Relaxed structures from a DFT study of interstitial H near the interface of amorphous ZrO2 on amorphous Al2O3

They can include metastable forms and reference structures, such as a clean host or a free molecule. Learned potentials proposed many of the starting structures, and made any amorphous part.

A periodic cell (Al52HO158Zr40, net moment 1 μB), relaxed in r2SCAN:
251
Lattice="11 0 0 0 11 0 0 0 23.5601" pbc="T T T"
Al 7.727 5.648 0.04
O 0.694 4.499 0.093
Al 3.308 7.118 0.089
Zr 0.022 6.548 0.165
Zr 4.603 2.237 0.432
O 9.589 3.084 0.45
Zr 1.103 9.45 0.372
O 2.297 0.135 0.56
O 3.739 5.394 0.554
O 7.064 7.202 0.556
Zr 8.114 1.8 0.868
O 10.073 8.284 1.038
Zr 8.009 8.878 1.067
Zr 4.469 9.974 1.056
O 1.649 7.546 1.298
O 4.368 7.76 1.441
O 8.565 10.929 1.439
O 0.826 1.92 1.632
O 7.4 4.919 1.649
O 6.298 9.788 1.774
Zr 5.378 5.769 1.919
O 4.323 1.047 1.994
O 4.95 3.642 2.02
Zr 10.942 3.784 2.089
O 10.261 5.879 2.122
O 0.737 9.798 2.382
O 6.931 1.592 2.647
Zr 2.046 0.584 2.745
O 3.305 9.857 2.716
O 1.576 4.273 3.038
Zr 10.611 8.027 3.039
O 8.498 8.91 3.12
Zr 2.953 7.918 3.253
O 9.412 3.427 3.369
O 3.909 6.132 3.395
O 6.62 6.701 3.418
Zr 8.316 5.286 3.523
Zr 7.446 10.757 3.456
Zr 5.149 2.38 3.604
O 1.228 7.033 3.954
O 3.26 1.583 4.104
O 9.057 0.747 4.195
O 6.794 3.909 4.209
O 9.394 6.956 4.438
O 0.947 0.748 4.455
Zr 2.576 4.98 4.541
O 6.047 9.57 4.485
O 4.311 3.9 4.736
Zr 7.441 7.924 4.884
Zr 8.316 2.566 5.001
O 10.9 8.981 4.952
O 3.408 8.414 5.168
O 6.422 1.511 5.253
Zr 10.378 10.851 5.504
O 1.746 3.398 5.64
O 8.441 9.693 5.638
O 7.504 5.96 5.723
Zr 5.78 4.72 5.944
Zr 2.314 1.423 5.951
Zr 10.958 7.177 6.034
Zr 4.758 9.483 6.139
O 1.647 5.926 6.185
O 4.126 0.448 6.304
O 9.978 1.994 6.284
O 10.248 5.184 6.281
O 4.239 5.992 6.523
O 6.495 8.297 6.705
O 7.565 3.543 6.779
O 1.279 10.891 6.778
O 4.829 3.337 7.249
Zr 0.784 4.145 7.251
Zr 5.772 1.475 7.415
O 1.112 8.119 7.45
Zr 8.582 5.23 7.479
O 9.397 7.326 7.63
Zr 7.808 9.735 7.572
O 9.921 10.479 7.583
O 7.785 0.845 7.694
Zr 2.899 6.933 7.68
O 1.595 2.345 7.934
O 5.822 10.407 7.905
O 6.39 5.534 8.047
H 6.154 6.477 8.007
O 3.769 8.78 7.981
Zr 9.575 1.62 8.254
O 10.022 3.746 8.407
Zr 0.753 9.894 8.45
O 1.572 5.495 8.578
O 4.006 1.056 8.908
Zr 4.988 4.228 9.097
O 6.174 2.498 9.237
O 0.027 0.762 9.537
O 8.626 5.591 9.528
O 4.112 6.124 9.456
O 8.399 9.288 9.478
Zr 4.33 10.09 9.532
Zr 2.25 1.771 9.797
O 3.189 3.694 9.827
O 2.208 10.462 9.82
Zr 9.491 7.468 9.879
O 8.947 2.195 10.13
O 0.064 8.749 10.053
O 5.799 8.515 10.153
O 2.285 7.463 10.339
O 0.799 3.729 10.639
Zr 9.599 4.07 10.62
Zr 2.054 5.412 10.554
O 5.871 10.981 10.666
Zr 5.651 1.91 11.122
O 5.569 4.074 11.107
O 10.698 6.095 11.079
Zr 4.482 7.324 11.122
Zr 7.309 9.63 11.185
Zr 10.192 0.876 11.478
O 3.726 1.618 11.463
O 3.702 9.184 11.466
O 8.475 7.852 11.581
Zr 1.575 9.004 11.593
O 1.301 1.456 11.771
O 8.226 0.363 11.941
O 8.245 4.489 12.136
O 3.264 5.934 12.216
O 6.185 6.597 12.218
O 10.181 2.752 12.29
Al 6.521 4.862 12.296
O 10.945 10.129 12.313
Al 0.891 3.193 12.369
Al 2.755 1.246 12.925
Al 10.793 6.315 12.866
O 6.482 2.131 12.956
O 1.151 7.491 13.032
Al 7.582 7.37 13.119
O 0.722 4.822 13.184
O 7.001 9.123 13.164
O 2.121 10.487 13.403
Al 8.119 1.359 13.531
O 2.231 2.921 13.547
O 9.132 6.335 13.68
O 4.255 0.662 13.839
Al 2.766 6.606 13.819
O 9.822 0.762 13.87
Al 8.419 4.578 14.145
O 6.634 4.655 14.054
O 3.579 8.204 14.124
Al 0.326 10.694 14.075
Al 5.631 1.548 14.426
Al 3.593 10.028 14.43
O 8.65 2.845 14.467
O 7.039 0.479 14.727
O 4.397 5.889 14.67
Al 1.545 4.093 14.846
Al 6.872 9.707 14.841
O 6.796 7.344 14.905
O 0.863 1.212 15.081
Al 10.228 2.14 15.097
Al 4.93 7.557 15.188
Al 5.415 4.642 15.315
O 1.961 5.837 15.256
O 5.197 9.508 15.431
O 10.826 9.655 15.409
O 10.839 3.855 15.468
O 5.225 2.849 15.561
O 8.239 9.194 15.836
O 8.433 5.228 15.963
O 3.05 10.777 15.955
Al 8.209 7.327 16.096
Al 2.192 1.329 16.234
O 2.391 3.189 16.176
O 9.985 7.093 16.387
O 9.645 1.239 16.511
Al 10.242 5.197 16.607
Al 9.328 10.436 16.554
Al 0.06 8.467 16.698
O 4.329 7.39 16.852
Al 2.256 6.251 17.001
O 5.857 4.906 17.066
Al 4.351 10.302 17.171
Al 5.497 2.427 17.328
O 1.629 7.921 17.346
O 5.274 0.755 17.393
O 7.242 2.856 17.532
Al 7.646 4.662 17.502
O 0.711 5.504 17.542
O 7.359 7.171 17.678
Al 8.51 1.67 17.759
O 10.345 9.704 17.828
O 8.022 10.99 17.811
O 2.473 1.538 17.94
Al 2.527 3.383 17.971
Al 5.616 7.638 18.01
O 9.563 4.363 18.092
O 3.19 5.178 18.073
O 5.559 9.366 18.2
O 2.988 10.065 18.396
O 4.4 3.167 18.591
Al 4.901 4.986 18.644
Al 2.139 8.655 18.885
Al 6.915 10.233 18.91
O 1.143 3.542 19.134
Al 0.132 5.054 19.222
O 7.601 5.115 19.244
O 9.112 2.06 19.338
O 5.303 6.591 19.364
Al 10.678 10.372 19.442
Al 2.678 0.496 19.45
Al 8.011 6.951 19.454
O 9.746 6.838 19.644
O 0.849 0.622 19.74
O 7.689 8.845 19.701
Al 8.788 3.838 19.777
O 0.678 8.98 19.843
O 1.127 6.232 20.173
O 3.047 7.915 20.174
O 6.685 0.426 20.275
Al 0.983 2.295 20.378
O 2.737 1.997 20.467
O 5.334 4.433 20.46
Al 3.966 3.211 20.588
Al 0.008 7.543 20.603
O 9.435 10.793 20.597
Al 8.244 1.282 20.741
O 10.227 4.263 20.726
O 3.731 10.628 20.768
Al 2.692 6.307 21.016
O 7.824 3.046 21.075
Al 5.717 6.074 21.193
O 7.258 6.952 21.163
O 2.969 4.523 21.347
Al 7.239 8.684 21.401
Al 3.954 8.872 21.395
Al 5.26 0.279 21.452
O 5.052 2.218 21.604
O 5.655 9.359 21.69
Al 6.364 3.454 21.872
O 4.322 6.947 21.948
O 0.408 2.396 22.068
O 0.056 8.062 22.304
Al 9.481 10.627 22.353
O 8.407 1 22.521
Al 10.313 3.853 22.515
O 6.378 5.063 22.611
O 8.372 9.274 22.611
O 1.949 6.355 22.672
O 9.381 5.502 22.965
Al 2.474 4.541 23.118
O 3.105 8.911 23.053
O 0.029 10.95 23.08
O 5.079 0.338 23.231
O 2.727 2.762 23.424
Al 1.233 1.515 23.466
O 6.555 2.689 23.535

A periodic cell (Al52HO158Zr40, net moment 1 μB), relaxed in r2SCAN:
251
Lattice="11 0 0 0 11 0 0 0 23.5601" pbc="T T T"
Al 3.267 7.117 0.049
O 0.698 4.482 0.099
Zr 0.029 6.54 0.138
Zr 4.617 2.246 0.427
Zr 1.109 9.44 0.364
O 9.603 3.065 0.491
O 3.716 5.398 0.529
O 6.96 7.214 0.452
O 2.32 0.135 0.56
Zr 8.124 1.765 0.822
O 10.153 8.317 1.018
Zr 4.483 9.955 1.007
O 1.699 7.519 1.223
Zr 8.037 8.746 1.167
O 4.359 7.768 1.377
O 7.43 4.976 1.519
O 8.529 10.904 1.48
O 0.837 1.899 1.639
Zr 5.352 5.813 1.842
O 6.277 9.74 1.807
O 4.382 1.08 2.003
O 4.998 3.689 1.982
Zr 10.996 3.764 2.129
O 10.277 5.809 2.089
O 0.824 9.756 2.392
O 7 1.69 2.647
Zr 2.07 0.566 2.745
O 3.373 9.882 2.693
O 1.639 4.263 3.024
Zr 10.58 7.987 3.047
Zr 2.912 7.941 3.175
O 8.517 9.023 3.236
Zr 8.35 5.374 3.261
O 6.678 6.742 3.337
O 3.927 6.189 3.354
Zr 7.359 10.794 3.36
O 9.477 3.547 3.525
Zr 5.146 2.447 3.597
O 1.262 6.97 3.869
O 3.253 1.618 4.098
O 6.946 4.012 4.213
O 8.91 0.64 4.41
O 0.918 0.74 4.44
O 9.393 6.926 4.421
Zr 2.589 5.062 4.539
O 4.363 3.981 4.688
O 6.145 9.621 4.655
Zr 7.481 7.918 4.881
Zr 8.32 2.543 5.026
O 10.967 8.944 4.952
O 3.375 8.488 5.095
O 6.357 1.605 5.23
Zr 10.414 10.774 5.545
O 1.772 3.456 5.621
O 7.479 6.069 5.801
Zr 2.258 1.466 5.931
O 8.592 9.369 5.878
Zr 5.818 4.776 5.965
Zr 10.868 7.175 6.111
Zr 4.642 9.545 6.131
O 1.586 5.968 6.183
O 4.063 0.482 6.308
O 10.051 2.051 6.281
O 10.172 5.183 6.294
O 4.195 6.029 6.475
O 7.67 3.521 6.717
O 6.391 8.219 6.8
O 1.268 10.89 6.773
O 4.838 3.351 7.211
Zr 0.729 4.168 7.209
H 6.211 7.42 7.33
Zr 5.745 1.502 7.409
O 1.094 8.142 7.472
O 7.804 0.887 7.616
Zr 8.495 5.263 7.585
O 9.932 10.54 7.634
Zr 2.863 6.935 7.689
Zr 7.834 9.819 7.657
O 9.447 7.251 7.757
O 1.574 2.366 7.911
O 5.822 10.43 7.874
O 6.413 5.428 7.999
O 3.753 8.803 7.958
Zr 9.605 1.674 8.245
O 10.013 3.789 8.459
Zr 0.774 9.916 8.489
O 1.541 5.49 8.564
O 4.026 1.074 8.916
Zr 5.106 4.295 9.04
O 6.205 2.499 9.2
O 4.091 6.126 9.442
O 0.055 0.804 9.539
O 8.403 9.296 9.508
Zr 4.338 10.106 9.542
O 8.567 5.59 9.633
Zr 2.258 1.829 9.793
O 3.23 3.696 9.795
O 2.227 10.475 9.827
Zr 9.505 7.446 9.942
O 8.948 2.186 10.131
O 5.795 8.535 10.141
O 0.07 8.763 10.07
O 2.295 7.458 10.335
Zr 2.121 5.371 10.514
Zr 9.607 4.066 10.645
O 5.886 0.002 10.654
O 0.84 3.723 10.653
Zr 5.629 1.942 11.084
O 5.605 4.094 11.079
O 10.687 6.085 11.107
Zr 4.486 7.326 11.108
Zr 7.297 9.636 11.22
Zr 10.205 0.868 11.472
O 3.721 1.625 11.467
O 3.709 9.183 11.469
O 8.48 7.88 11.627
Zr 1.582 8.986 11.61
O 1.305 1.45 11.775
O 8.24 0.344 11.945
O 8.257 4.476 12.167
O 3.273 5.933 12.211
O 6.192 6.604 12.215
O 10.189 2.743 12.287
Al 6.537 4.871 12.288
O 10.95 10.122 12.315
Al 0.9 3.185 12.381
Al 2.754 1.232 12.925
O 6.473 2.111 12.926
Al 10.799 6.299 12.892
O 1.155 7.478 13.046
Al 7.577 7.371 13.143
O 0.709 4.8 13.213
O 6.964 9.12 13.186
O 2.118 10.472 13.404
Al 8.116 1.352 13.522
O 2.235 2.906 13.558
O 9.131 6.329 13.699
O 4.248 0.646 13.841
Al 2.775 6.591 13.821
O 9.819 0.754 13.869
O 6.63 4.65 14.046
Al 8.416 4.565 14.144
O 3.581 8.194 14.131
Al 0.32 10.684 14.075
Al 5.625 1.544 14.406
Al 3.587 10.015 14.432
O 8.642 2.832 14.468
O 7.034 0.482 14.724
O 4.395 5.883 14.675
Al 1.538 4.073 14.852
O 6.793 7.32 14.916
Al 6.862 9.716 14.857
O 0.852 1.194 15.09
Al 10.216 2.12 15.104
Al 4.931 7.548 15.196
Al 5.417 4.635 15.308
O 1.962 5.816 15.256
O 5.193 9.498 15.449
O 10.814 9.636 15.403
O 5.226 2.847 15.542
O 10.833 3.828 15.482
O 8.229 9.179 15.837
O 8.426 5.204 15.973
O 3.037 10.752 15.955
Al 8.205 7.308 16.103
Al 2.188 1.305 16.233
O 2.39 3.168 16.177
O 9.981 7.071 16.387
O 9.619 1.21 16.51
Al 10.231 5.171 16.607
Al 9.326 10.409 16.555
Al 0.057 8.445 16.685
O 4.346 7.381 16.863
Al 2.238 6.223 16.998
O 5.858 4.882 17.066
Al 4.357 10.283 17.164
O 5.259 0.748 17.349
Al 5.487 2.414 17.307
O 1.628 7.899 17.324
O 7.234 2.826 17.545
Al 7.646 4.63 17.509
O 0.7 5.477 17.538
O 7.367 7.16 17.692
Al 8.491 1.628 17.768
O 10.346 9.676 17.824
O 8.024 10.943 17.839
O 2.452 1.514 17.942
Al 2.518 3.357 17.967
Al 5.627 7.632 18.018
O 9.561 4.329 18.096
O 3.181 5.167 18.075
O 5.566 9.36 18.218
O 2.99 10.048 18.388
O 4.378 3.142 18.568
Al 4.893 4.967 18.628
Al 2.142 8.634 18.858
Al 6.937 10.175 18.954
O 1.139 3.518 19.132
Al 0.123 5.025 19.216
O 9.121 2.017 19.34
O 7.606 5.084 19.254
Al 2.669 0.474 19.445
O 5.322 6.57 19.365
Al 10.68 10.342 19.439
Al 8.003 6.912 19.478
O 9.74 6.802 19.642
O 0.839 0.597 19.749
Al 8.796 3.799 19.777
O 7.661 8.778 19.768
O 0.687 8.953 19.824
O 1.126 6.21 20.14
O 3.055 7.888 20.135
O 6.695 0.393 20.286
Al 0.972 2.275 20.381
O 5.329 4.398 20.416
O 2.726 1.971 20.467
Al 3.959 3.182 20.563
Al 0.009 7.518 20.578
O 9.432 10.726 20.602
Al 8.261 1.234 20.743
O 10.233 4.224 20.73
O 3.74 10.609 20.751
Al 2.688 6.281 20.978
O 7.835 3.006 21.077
Al 5.686 6.036 21.169
O 7.266 6.877 21.222
O 2.973 4.499 21.325
Al 5.263 0.256 21.447
Al 3.948 8.851 21.365
Al 7.224 8.618 21.485
O 5.046 2.191 21.579
O 5.643 9.33 21.71
Al 6.357 3.412 21.839
O 4.302 6.925 21.92
O 0.409 2.376 22.079
O 0.039 8.042 22.272
Al 9.48 10.544 22.363
O 8.428 0.945 22.514
Al 10.315 3.832 22.533
O 6.305 5.012 22.585
O 1.927 6.326 22.623
O 8.368 9.214 22.677
O 9.379 5.494 22.932
O 3.083 8.908 23.005
Al 2.466 4.525 23.093
O 0.023 10.929 23.088
O 5.106 0.342 23.226
O 2.734 2.754 23.423
Al 7.687 5.705 23.438
Al 1.246 1.503 23.468
O 6.568 2.663 23.506

A periodic cell (Al52HO158Zr40, charge -1), relaxed in r2SCAN:
251
Lattice="11 0 0 0 11 0 0 0 23.5601" pbc="T T T"
Al 3.3 7.139 0.096
O 0.725 4.495 0.155
Zr 0.048 6.546 0.192
Zr 4.646 2.233 0.422
Zr 1.142 9.465 0.38
O 9.621 3.072 0.522
O 7.126 7.235 0.497
O 2.368 0.137 0.601
O 3.756 5.408 0.551
Zr 8.136 1.77 0.837
O 8.857 10.879 0.971
O 10.122 8.263 1.085
Zr 8.052 8.922 1.082
Zr 4.535 9.978 1.076
O 1.721 7.545 1.266
O 4.434 7.79 1.402
O 7.468 4.918 1.56
O 0.884 1.914 1.667
O 6.396 9.9 1.817
Zr 5.387 5.783 1.861
O 4.387 1.073 2.01
O 5.039 3.659 1.989
O 10.213 5.815 2.123
Zr 0.028 3.766 2.157
O 0.825 9.792 2.413
O 7.043 1.514 2.619
O 3.398 9.873 2.749
Zr 2.151 0.597 2.78
O 1.638 4.314 3.066
Zr 10.637 8.08 3.095
O 8.526 9.021 3.123
O 6.78 6.688 3.241
Zr 2.974 7.939 3.277
Zr 8.351 5.324 3.36
O 3.946 6.165 3.358
Zr 5.239 2.423 3.599
O 9.532 3.562 3.574
Zr 7.365 10.704 3.696
O 1.249 7.05 3.897
O 3.362 1.612 4.143
O 9.103 0.734 4.193
O 6.959 3.88 4.23
O 9.387 6.966 4.388
O 1.037 0.731 4.478
O 5.96 9.46 4.524
O 4.414 3.984 4.648
Zr 2.632 5.025 4.614
Zr 7.34 7.814 4.936
Zr 8.383 2.497 5.025
O 10.879 8.966 5.002
O 6.52 1.357 5.15
H 5.591 6.867 5.231
O 3.345 8.368 5.218
Zr 10.428 10.855 5.521
O 1.832 3.406 5.635
O 8.353 9.735 5.604
O 7.653 5.859 5.674
Zr 5.764 4.984 5.912
Zr 2.38 1.41 5.995
Zr 10.836 7.142 6.096
O 1.534 5.939 6.187
Zr 4.746 9.35 6.236
O 4.154 0.346 6.307
O 10.114 1.946 6.277
O 10.186 5.136 6.291
O 3.988 5.78 6.65
O 7.876 3.323 6.811
O 6.55 8.299 6.809
O 1.323 10.868 6.8
O 4.866 3.229 7.105
Zr 0.747 4.121 7.207
Zr 5.744 1.415 7.403
Zr 8.505 5.165 7.542
O 1.039 8.111 7.482
Zr 7.814 9.706 7.592
O 9.918 10.467 7.561
O 7.763 0.8 7.662
O 9.368 7.308 7.656
Zr 2.769 6.914 7.771
O 1.62 2.334 7.91
O 6.426 5.292 7.891
O 3.733 8.729 8.047
O 5.81 10.357 7.975
Zr 9.498 1.664 8.227
O 10.053 3.746 8.463
Zr 0.725 9.905 8.464
O 1.474 5.444 8.596
O 3.983 1.027 8.912
Zr 5.048 4.224 8.921
O 6.148 2.452 9.182
O 10.986 0.785 9.509
O 4.09 6.054 9.469
O 8.409 9.302 9.516
O 8.577 5.575 9.576
Zr 4.313 10.077 9.574
Zr 2.226 1.781 9.794
O 3.215 3.645 9.773
O 2.176 10.452 9.85
Zr 9.46 7.444 9.914
O 8.902 2.199 10.128
O 0.048 8.726 10.063
O 5.791 8.524 10.192
O 2.272 7.401 10.275
Zr 2.136 5.32 10.521
Zr 9.602 4.063 10.632
O 0.831 3.704 10.669
O 5.832 10.991 10.726
O 5.604 4.094 11.017
Zr 5.583 1.95 11.076
O 10.639 6.075 11.106
Zr 4.491 7.276 11.088
Zr 7.289 9.637 11.199
Zr 10.18 0.852 11.456
O 3.677 1.622 11.472
O 3.661 9.119 11.468
O 8.448 7.851 11.604
Zr 1.548 8.953 11.575
O 1.264 1.432 11.787
O 8.226 0.352 11.946
O 8.247 4.485 12.158
O 3.245 5.934 12.225
O 6.17 6.581 12.22
O 10.157 2.73 12.278
Al 6.52 4.845 12.261
O 10.93 10.105 12.313
Al 0.866 3.171 12.391
Al 2.719 1.223 12.932
O 6.452 2.129 12.914
Al 10.772 6.291 12.879
O 1.133 7.465 13.036
Al 7.554 7.363 13.131
O 0.673 4.79 13.222
O 6.976 9.116 13.181
O 2.098 10.468 13.414
Al 8.104 1.362 13.51
O 2.213 2.907 13.558
O 9.11 6.338 13.702
O 4.225 0.653 13.845
Al 2.748 6.604 13.825
O 9.805 0.75 13.874
O 6.61 4.642 14.033
Al 8.396 4.573 14.134
Al 0.302 10.676 14.075
O 3.548 8.199 14.156
Al 5.608 1.552 14.391
Al 3.567 10.019 14.44
O 8.634 2.84 14.46
O 7.015 0.491 14.709
O 4.377 5.886 14.675
Al 6.854 9.723 14.845
Al 1.522 4.081 14.856
O 6.774 7.323 14.912
O 0.847 1.199 15.084
Al 10.209 2.125 15.097
Al 4.912 7.553 15.194
Al 5.401 4.636 15.302
O 1.943 5.827 15.264
O 5.184 9.504 15.441
O 10.809 9.651 15.437
O 5.213 2.844 15.546
O 10.825 3.831 15.497
O 8.221 9.192 15.835
O 8.419 5.215 15.963
O 3.027 10.763 15.967
Al 8.194 7.321 16.088
Al 2.172 1.317 16.24
O 2.38 3.178 16.181
O 9.967 7.089 16.407
O 9.625 1.223 16.505
Al 10.229 5.185 16.615
Al 9.321 10.422 16.568
Al 0.038 8.465 16.733
O 4.313 7.383 16.858
Al 2.24 6.247 17.007
O 5.841 4.893 17.058
Al 4.332 10.296 17.178
Al 5.483 2.418 17.314
O 5.252 0.75 17.386
O 1.611 7.916 17.363
O 7.23 2.844 17.531
Al 7.628 4.65 17.494
O 0.696 5.5 17.551
O 7.345 7.169 17.67
Al 8.496 1.656 17.751
O 8 10.98 17.806
O 2.449 1.528 17.948
O 10.325 9.705 17.869
Al 2.514 3.371 17.975
Al 5.605 7.632 18.007
O 9.559 4.347 18.094
O 3.175 5.171 18.074
O 5.542 9.359 18.207
O 2.971 10.06 18.41
O 4.385 3.156 18.581
Al 4.886 4.976 18.636
Al 2.116 8.655 18.901
Al 6.907 10.212 18.909
O 1.139 3.539 19.143
Al 0.124 5.049 19.234
O 7.599 5.117 19.227
O 9.141 2.032 19.314
O 5.291 6.583 19.357
Al 8.015 6.94 19.441
Al 2.656 0.492 19.462
Al 10.643 10.367 19.517
O 9.75 6.808 19.654
O 7.697 8.828 19.687
O 0.834 0.618 19.765
Al 8.79 3.821 19.756
O 0.661 8.968 19.869
O 1.124 6.221 20.186
O 3.038 7.912 20.176
O 6.679 0.413 20.254
Al 0.964 2.297 20.396
O 5.317 4.429 20.444
O 2.724 1.995 20.473
Al 3.957 3.202 20.588
Al 0 7.527 20.628
Al 8.258 1.256 20.703
O 10.224 4.215 20.737
O 9.437 10.79 20.704
O 3.731 10.63 20.773
O 7.767 3.033 20.974
Al 2.693 6.301 21.02
O 7.262 6.937 21.15
Al 5.709 6.071 21.171
Al 5.272 0.267 21.442
O 2.97 4.514 21.354
Al 7.259 8.674 21.397
Al 3.959 8.869 21.389
O 5.045 2.211 21.605
O 5.665 9.349 21.664
Al 6.365 3.446 21.847
O 4.322 6.944 21.939
O 0.446 2.418 22.108
O 0.067 8.027 22.33
O 8.378 1.114 22.458
Al 10.337 3.842 22.558
O 6.376 5.061 22.585
O 8.38 9.246 22.593
Al 9.42 10.701 22.572
O 1.957 6.336 22.673
O 9.422 5.486 22.942
O 3.118 8.925 23.044
O 0.126 10.962 23.035
Al 2.49 4.539 23.127
O 5.126 0.326 23.23
O 2.764 2.765 23.445
Al 1.275 1.5 23.484
O 6.58 2.703 23.513
Al 7.752 5.686 23.512
